Relaxed surfaces of SrO (Fm-3m)

Miller indices refer to the conventional cell with roughly a = 5.2 Å. A slab's termination, or an adsorbate's site, needn't be the most stable one. Unless it was free, the lattice is the bulk crystal's, which may come from another functional.

A (100) slab with C added as an adsorbate (CO6Sr6, net moment 2 μB), relaxed in RPBE with the first 8 atoms held:
13
Lattice="3.7177 3.7177 0 -3.7177 3.7177 0 0 0 20.6576" pbc="T T F"
Sr 0 0 6.488
O -1.859 1.859 6.529
O 1.859 1.859 6.529
Sr 0 3.718 6.488
O 0 0 9.079
Sr -1.859 1.859 9.079
Sr 1.859 1.859 9.079
O 0 3.718 9.079
O -1.857 1.86 11.55
O 1.86 1.862 11.635
Sr 0 0 11.887
Sr 0.002 3.718 11.887
C -1.858 1.86 12.916
